Relaxed surfaces of PbNHf3 (Pm-3m)

Miller indices refer to the conventional cell with roughly a = 4.5 Å. A slab's termination, or an adsorbate's site, needn't be the most stable one. Unless it was free, the lattice is the bulk crystal's, which may come from another functional.

A (100) slab (6 Hf, 2 N and 2 Pb atoms), relaxed in RPBE with the first 5 atoms held:
10
Lattice="4.5512 0 0 0 4.5512 0 0 0 21.8268" pbc="T T F"
Pb 0 0 6.056
Hf 2.276 2.276 6.447
Hf 2.276 0 8.526
Hf 0 2.276 8.526
N 2.276 2.276 8.526
Pb 0 0 10.734
Hf 2.276 2.276 10.727
Hf 2.276 0 12.866
Hf 0 2.276 12.866
N 2.276 2.276 13.162

A (100) slab (6 Hf, 2 N and 2 Pb atoms), relaxed in RPBE with the first 5 atoms held:
10
Lattice="4.5512 0 0 0 4.5512 0 0 0 21.8268" pbc="T T F"
N 2.276 2.276 6.086
Hf 2.276 0 6.381
Hf 0 2.276 6.381
Pb 0 0 8.526
Hf 2.276 2.276 8.526
Hf 2.276 0 10.64
Hf 0 2.276 10.64
N 2.276 2.276 10.824
Hf 2.276 2.276 12.835
Pb 0 0 13.165

A (100) slab with O added as an adsorbate (12 Hf, 4 N, 1 O and 4 Pb atoms), relaxed in RPBE with the first 10 atoms held:
21
Lattice="4.5512 4.5512 0 -4.5512 4.5512 0 0 0 21.8268" pbc="T T F"
Pb 0 0 6.056
Pb 0 4.551 6.056
Hf -2.276 2.276 6.447
Hf 2.276 2.276 6.447
N -2.276 2.276 8.526
Hf 0 2.276 8.526
N 2.276 2.276 8.526
Hf -2.276 4.551 8.526
Hf 2.276 4.551 8.526
Hf 0 6.827 8.526
Pb -0.093 4.572 10.721
Pb 0.051 8.934 10.722
Hf 2.016 2.27 10.779
Hf 2.459 6.628 10.782
Hf -0.287 6.918 12.898
N -2.421 6.3 13.093
N 2.113 6.304 13.087
Hf -1.877 3.968 13.198
Hf 1.557 4.217 13.292
Hf -0.005 1.349 13.407
O -0.156 3.263 14.221

A (100) slab with O added as an adsorbate (12 Hf, 4 N, 1 O and 4 Pb atoms), relaxed in RPBE with the first 10 atoms held:
21
Lattice="4.5512 4.5512 0 -4.5512 4.5512 0 0 0 21.8268" pbc="T T F"
Pb 0 0 6.056
Pb 0 4.551 6.056
Hf -2.276 2.276 6.447
Hf 2.276 2.276 6.447
N -2.276 2.276 8.526
Hf 0 2.276 8.526
N 2.276 2.276 8.526
Hf -2.276 4.551 8.526
Hf 2.276 4.551 8.526
Hf 0 6.827 8.526
Pb -0.002 0.002 10.647
Hf -2.277 2.277 10.739
Hf 2.272 2.28 10.739
Pb -0.004 4.555 10.847
Hf -0.008 2.177 13.025
Hf -2.388 4.56 13.021
Hf 2.374 4.559 13.025
Hf -0.008 6.939 13.021
N -2.283 2.283 13.178
N 2.267 2.285 13.18
O -0.008 0.008 13.651

A (100) slab (12 Hf, 4 N and 4 Pb atoms), relaxed in RPBE with the first 10 atoms held:
20
Lattice="4.5512 4.5512 0 -4.5512 4.5512 0 0 0 21.8268" pbc="T T F"
Pb 0 0 6.056
Pb 0 4.551 6.056
Hf -2.276 2.276 6.447
Hf 2.276 2.276 6.447
N -2.276 2.276 8.526
Hf 0 2.276 8.526
N 2.276 2.276 8.526
Hf -2.276 4.551 8.526
Hf 2.276 4.551 8.526
Hf 0 6.827 8.526
Pb -0.129 4.588 10.73
Pb 0.052 8.942 10.736
Hf 2.025 2.324 10.771
Hf 2.376 6.58 10.768
Hf -2.095 4.064 13.021
Hf -0.413 6.928 12.989
N 1.938 1.973 13.139
N 2.06 6.415 13.136
Hf -0.219 1.429 13.305
Hf 1.498 4.257 13.279
